Relaxed crystal structures

BaSnO2 (C2/c), relaxed in r2SCAN:
{"group": "C2/c", "cell": {"a": 8.104, "b": 7.831, "c": 6.026, "beta": 126.53}, "sites": [["Ba", "4e", 0, 0.6356, 0.25], ["Sn", "4e", 0, 0.1132, 0.25], ["O", "8f", 0.1906, 0.9436, 0.2425]]}

BaSb2O4 (C2), relaxed in r2SCANh:
{"group": "C2", "cell": {"a": 8.003, "b": 7.833, "c": 5.494, "beta": 124.2}, "sites": [["Ba", "2a", 0, 0.6356, 0], ["Sb", "2a", 0, 0.139, 0], ["Sb", "2b", 0, 0.9273, 0.5], ["O", "4c", 0.176, 0.9782, 0.9656], ["O", "4c", 0.8225, 0.0814, 0.534]]}

BaPbO2 (P21/c), relaxed in r2SCAN:
{"group": "P2_1/c", "cell": {"a": 5.336, "b": 11.069, "c": 5.487, "beta": 91.94}, "sites": [["Ba", "4e", 0.0126, 0.1274, 0.253], ["Pb", "4e", 0.497, 0.6277, 0.7421], ["O", "4e", 0.0863, 0.125, 0.7442], ["O", "4e", 0.4763, 0.6765, 0.138]]}

BaPbO2 (P21/c), relaxed in r2SCAN:
{"group": "P2_1/c", "cell": {"a": 7.663, "b": 7.517, "c": 6.172, "beta": 92.1}, "sites": [["Ba", "4e", 0.1172, 0.0777, 0.2555], ["Pb", "4e", 0.3578, 0.6181, 0.2433], ["O", "4e", 0.1755, 0.0934, 0.6849], ["O", "4e", 0.1964, 0.7169, 0.5081]]}

BaSn3O4 (P-62c), relaxed in r2SCANh:
{"group": "P-62c", "cell": {"a": 7.684, "c": 6.078}, "sites": [["Ba", "2d", "2/3", "1/3", 0.25], ["Sn", "6h", 0.1533, 0.8398, 0.25], ["O", "6g", 0.3472, 0, 0], ["O", "2b", 0, 0, 0.25]]}

Ba2Sb2O5 (P21/m), relaxed in r2SCAN:
{"group": "P2_1/m", "cell": {"a": 8.105, "b": 6.391, "c": 7.512, "beta": 77.51}, "sites": [["Ba", "2e", 0.0927, 0.75, 0.1542], ["Ba", "2e", 0.5989, 0.75, 0.1327], ["Sb", "2e", 0.813, 0.25, 0.3515], ["Sb", "2e", 0.2937, 0.25, 0.3615], ["O", "4f", 0.84, 0.0256, 0.1758], ["O", "4f", 0.3393, 0.0262, 0.1845], ["O", "2e", 0.041, 0.25, 0.4173]]}

BaSb2O4 (C2/m), relaxed in r2SCAN:
{"group": "C2/m", "cell": {"a": 20.093, "b": 4.249, "c": 7.151, "beta": 96.1}, "sites": [["Ba", "4i", 0.2469, 0, 0.7488], ["Sb", "4i", 0.4073, 0, 0.0701], ["Sb", "4i", 0.9048, 0, 0.701], ["O", "4i", 0.3147, 0, 0.1122], ["O", "4i", 0.8117, 0, 0.6069], ["O", "4i", 0.3941, 0, 0.7851], ["O", "4i", 0.9007, 0, -0.0171]]}
